Relaxed point defects in Sr9Bi2Te6 (P21/c)

Each is one defect in a periodic cell, named by the atoms that it adds and removes. Nearby atoms may have rearranged, and its site needn't be the most stable one. Unless it was free, the lattice is the bulk crystal's, which may come from another functional.

One Te vacancy (Bi16Sr72Te47), relaxed in r2SCAN+rVV10:
135
Lattice="5.5005 0 9.0398 5.4084 0 -18.0988 0 35.3511 0" pbc="T T T"
Te 4.742 0.034 -15.834
Bi 5.654 26.563 -15.562
Sr 6.15 3.069 -15.419
Sr 6.104 14.694 -15.419
Sr 4.738 6.872 -13.363
Sr 4.715 10.781 -13.371
Te 4.748 31.399 -13.379
Te 4.779 21.681 -13.345
Sr 6.111 18.655 -12.955
Sr 6.121 34.392 -12.957
Te 7.494 15.654 -12.552
Sr 7.179 26.467 -12.643
Te 7.489 2.044 -12.527
Sr 8.836 5.091 -12.155
Te 8.825 23.685 -12.15
Sr 8.818 12.622 -12.1
Bi 8.812 29.204 -12.146
Te 3.38 0.004 -11.31
Te 3.387 17.64 -11.315
Bi 4.302 26.478 -11.037
Sr 4.766 3.011 -10.894
Sr 4.795 14.591 -10.897
Bi 6.154 11.495 -10.488
Sr 6.139 30.326 -10.531
Sr 6.115 22.728 -10.449
Te 7.471 19.691 -10.095
Te 7.468 33.349 -10.081
Sr 7.686 8.667 -10.014
Sr 8.854 0.992 -9.676
Sr 8.84 16.696 -9.674
Te 10.181 4.007 -9.288
Te 10.212 13.708 -9.256
Sr 10.253 28.477 -9.269
Sr 10.254 24.544 -9.239
Sr 3.424 6.879 -8.871
Sr 3.36 10.796 -8.871
Te 3.394 21.637 -8.857
Te 3.428 31.358 -8.82
Sr 4.765 18.64 -8.439
Sr 4.763 34.381 -8.43
Sr 5.827 26.566 -8.119
Te 6.148 2.041 -8.035
Te 6.136 15.646 -8.017
Sr 7.495 12.599 -7.669
Sr 7.484 5.068 -7.598
Bi 7.46 23.829 -7.622
Te 7.473 29.35 -7.625
Sr 8.816 20.739 -7.214
Sr 8.857 32.385 -7.215
Bi 9.3 8.853 -7.086
Te 2.037 0.036 -6.785
Te 10.221 17.698 -6.798
Bi 2.95 26.564 -6.513
Sr 3.439 3.072 -6.364
Sr 3.399 14.695 -6.37
Bi 4.805 6.145 -5.974
Te 4.781 11.66 -5.959
Sr 4.789 22.702 -6.007
Sr 4.764 30.306 -5.924
Te 6.115 19.681 -5.56
Te 6.124 33.348 -5.57
Sr 6.437 8.883 -5.475
Sr 7.497 16.679 -5.157
Sr 7.496 0.99 -5.149
Te 8.827 13.655 -4.769
Te 8.871 3.982 -4.735
Sr 8.9 24.557 -4.745
Sr 8.903 28.493 -4.713
Sr 2.009 6.868 -4.337
Sr 2 10.785 -4.314
Te 2.074 21.683 -4.296
Te 2.044 31.397 -4.331
Sr 3.405 18.661 -3.907
Sr 3.418 34.388 -3.91
Sr 4.478 26.47 -3.594
Te 4.792 2.03 -3.488
Te 4.786 15.664 -3.504
Sr 6.159 5.071 -3.132
Sr 6.109 12.65 -3.056
Te 6.122 23.685 -3.101
Bi 6.11 29.211 -3.097
Sr 7.503 20.643 -2.693
Sr 7.469 32.301 -2.688
Bi 7.97 8.76 -2.549
Te 0.681 17.645 -2.265
Bi 1.6 26.476 -1.988
Sr 2.058 2.98 -1.839
Sr 2.084 14.602 -1.848
Sr 3.437 30.328 -1.481
Te 3.44 6.013 -1.427
Bi 3.44 11.513 -1.438
Sr 3.411 22.731 -1.4
Te 4.767 19.692 -1.045
Te 4.767 33.352 -1.032
Sr 5.09 8.787 -0.939
Sr 6.151 0.999 -0.628
Sr 6.139 16.697 -0.624
Te 7.496 4.018 -0.241
Te 7.509 13.701 -0.205
Sr 7.55 24.543 -0.189
Sr 7.549 28.481 -0.22
Sr 0.651 6.883 0.214
Sr 0.631 10.796 0.17
Te 0.69 21.639 0.192
Te 0.724 31.353 0.231
Sr 2.06 18.645 0.611
Sr 2.06 34.373 0.622
Sr 3.123 26.567 0.931
Te 3.447 2.022 1.028
Te 3.43 15.654 1.031
Sr 4.784 12.618 1.385
Bi 4.755 23.83 1.427
Te 4.769 29.351 1.425
Sr 4.788 5.049 1.481
Sr 6.112 20.739 1.835
Sr 6.152 32.387 1.835
Bi 6.615 8.845 1.975
Te 7.516 17.698 2.252
Sr 2.084 22.703 3.042
Bi 2.096 6.143 3.1
Te 2.077 11.659 3.082
Sr 2.059 30.302 3.127
Te 3.41 19.682 3.49
Te 3.417 33.344 3.485
Sr 3.729 8.883 3.584
Sr 4.789 0.985 3.908
Sr 4.791 16.68 3.894
Te 6.148 3.974 4.338
Te 6.122 13.659 4.283
Sr 6.195 24.558 4.304
Sr 6.198 28.492 4.336
Sr 4.797 20.646 6.357
Sr 4.762 32.291 6.363
Bi 5.227 8.779 6.511
Te 6.169 35.332 6.781
